Relaxed structures: Cmcm NiB(010) on Fm-3m CaO(100)

5 cells of NiB(010) on 4 of CaO(100), with [10-2] along [011]; the film is strained by +4.2% and +2.5% in the plane and −2.1% along its normal. The learned potential PET-MAD placed the film on the substrate, for up to three pairs of terminations. DFT then relaxed up to 6 Å on each side of the interface, with the rest of the substrate held and the rest of the film rigid, and the same atoms of each slab alone.

The interface (30 B, 32 Ca, 30 Ni and 32 O atoms), relaxed in r2SCAN+rVV10:
124
Lattice="6.7783 0 0 0 6.7783 0 0 0 43.2" pbc="T T F"
Ca 1.696 1.692 7.511
Ca 5.085 1.692 7.511
O -0.001 3.386 7.542
O 3.389 3.386 7.542
Ca 1.696 5.081 7.511
Ca 5.085 5.081 7.511
O -0.001 6.775 7.542
O 3.389 6.775 7.542
O 1.694 1.694 9.887
O 5.083 1.694 9.887
Ca 0.001 3.388 9.877
Ca 3.39 3.388 9.877
O 1.694 5.084 9.887
O 5.083 5.084 9.887
Ca 0.001 6.777 9.877
Ca 3.39 6.777 9.877
O 0 0 12.269
O 3.389 0 12.269
Ca 1.695 1.695 12.269
Ca 5.084 1.695 12.269
O 0 3.389 12.269
O 3.389 3.389 12.269
Ca 1.695 5.084 12.269
Ca 5.084 5.084 12.269
Ca 0 0 14.666
Ca 3.389 0 14.666
O 1.695 1.695 14.666
O 5.084 1.695 14.666
Ca 0 3.389 14.666
Ca 3.389 3.389 14.666
O 1.695 5.084 14.666
O 5.084 5.084 14.666
O 0 0 17.062
O 3.389 0 17.062
Ca 1.695 1.695 17.062
Ca 5.084 1.695 17.062
O 0 3.389 17.062
O 3.389 3.389 17.062
Ca 1.695 5.084 17.062
Ca 5.084 5.084 17.062
Ca 0 0 19.459
Ca 3.389 0 19.459
O 1.695 1.695 19.459
O 5.084 1.695 19.459
Ca 0 3.389 19.459
Ca 3.389 3.389 19.459
O 1.695 5.084 19.459
O 5.084 5.084 19.459
Ca 5.086 1.698 21.815
O 0.03 3.381 21.847
O 3.36 3.397 21.846
Ca 5.083 5.08 21.815
O 0.037 0 21.856
O 3.354 -0.001 21.856
Ca 1.702 1.701 21.864
Ca 1.688 5.077 21.864
O 5.093 1.693 24.039
O 5.077 5.087 24.038
Ca 3.455 0.036 24.234
Ca 6.716 6.742 24.234
Ca 6.714 3.347 24.257
Ca 3.457 3.431 24.256
O 1.777 1.729 24.375
O 1.617 5.045 24.375
Ni 1.927 1.884 26.412
Ni 1.473 4.885 26.409
Ni 6.393 0.651 26.926
Ni 5.088 3.375 26.89
Ni 3.791 6.096 26.923
B 4.424 1.315 27.247
B 0.286 2.713 27.194
B 3.111 4.036 27.189
B 5.759 5.43 27.244
B 1.701 6.768 27.171
B 1.699 3.377 28.018
B 3.006 0.766 28.075
B 0.398 5.983 28.078
B 5.741 2.036 28.219
B 4.437 4.712 28.219
Ni 1.079 1.382 28.739
Ni 3.68 2.669 28.736
Ni 6.499 4.079 28.737
Ni 2.324 5.366 28.739
Ni 5.091 6.761 28.849
Ni 3.034 0.664 30.204
Ni 5.773 2.034 30.231
Ni 1.701 3.374 30.204
Ni 4.408 4.713 30.231
Ni 0.37 6.083 30.204
B 1.025 1.338 30.779
B 3.724 2.695 30.787
B 6.456 4.054 30.787
B 2.377 5.411 30.779
B 5.09 6.764 30.818
B 6.446 0.662 31.746
B 2.379 2.018 31.746
B 5.091 3.374 31.746
B 1.024 4.729 31.746
B 3.735 6.085 31.746
Ni 4.41 1.341 32.304
Ni 0.343 2.696 32.304
Ni 3.054 4.052 32.304
Ni 5.765 5.408 32.304
Ni 1.698 6.763 32.304
Ni 6.444 0.662 33.762
Ni 2.377 2.018 33.762
Ni 5.088 3.373 33.762
Ni 1.021 4.729 33.762
Ni 3.733 6.085 33.762
B 4.413 1.343 34.372
B 0.346 2.698 34.372
B 3.057 4.054 34.372
B 5.769 5.41 34.372
B 1.702 6.765 34.372
B 3.058 0.663 35.341
B 5.769 2.019 35.341
B 1.702 3.374 35.341
B 4.413 4.73 35.341
B 0.346 6.086 35.341
Ni 1.021 1.343 35.73
Ni 3.732 2.698 35.73
Ni 6.443 4.054 35.73
Ni 2.376 5.41 35.73
Ni 5.088 6.766 35.73

The strained slab of Cmcm NiB(010) alone (30 B and 30 Ni atoms), relaxed in r2SCAN+rVV10:
60
Lattice="6.7783 0 0 0 6.7783 0 0 0 22.4" pbc="T T F"
Ni 6.448 0.658 6.738
Ni 2.38 2.017 6.738
Ni 5.091 3.375 6.738
Ni 1.023 4.729 6.738
Ni 3.736 6.083 6.737
B 4.414 1.338 7.111
B 0.347 2.694 7.111
B 3.059 4.05 7.109
B 5.77 5.405 7.108
B 1.703 6.761 7.109
B 3.058 0.661 8.075
B 5.77 2.017 8.074
B 1.703 3.373 8.075
B 4.414 4.729 8.076
B 0.347 6.083 8.077
Ni 1.025 1.338 8.702
Ni 3.736 2.694 8.702
Ni 6.447 4.05 8.702
Ni 2.381 5.405 8.702
Ni 5.092 6.76 8.702
Ni 3.059 0.66 10.146
Ni 5.77 2.016 10.146
Ni 1.703 3.372 10.146
Ni 4.414 4.727 10.146
Ni 0.347 6.083 10.146
B 1.025 1.339 10.726
B 3.736 2.694 10.726
B 6.448 4.05 10.726
B 2.381 5.406 10.726
B 5.092 6.762 10.726
B 6.448 0.66 11.679
B 2.381 2.016 11.679
B 5.093 3.371 11.679
B 1.026 4.727 11.679
B 3.737 6.083 11.679
Ni 4.411 1.338 12.237
Ni 0.344 2.694 12.237
Ni 3.056 4.05 12.237
Ni 5.767 5.405 12.237
Ni 1.7 6.761 12.237
Ni 6.446 0.66 13.695
Ni 2.379 2.015 13.695
Ni 5.09 3.371 13.695
Ni 1.023 4.727 13.695
Ni 3.734 6.082 13.695
B 4.415 1.34 14.305
B 0.348 2.696 14.305
B 3.059 4.052 14.305
B 5.771 5.407 14.305
B 1.704 6.763 14.305
B 3.059 0.661 15.274
B 5.771 2.016 15.274
B 1.704 3.372 15.274
B 4.415 4.728 15.274
B 0.348 6.083 15.274
Ni 1.022 1.341 15.664
Ni 3.734 2.696 15.664
Ni 6.445 4.052 15.664
Ni 2.378 5.407 15.664
Ni 5.089 6.763 15.664
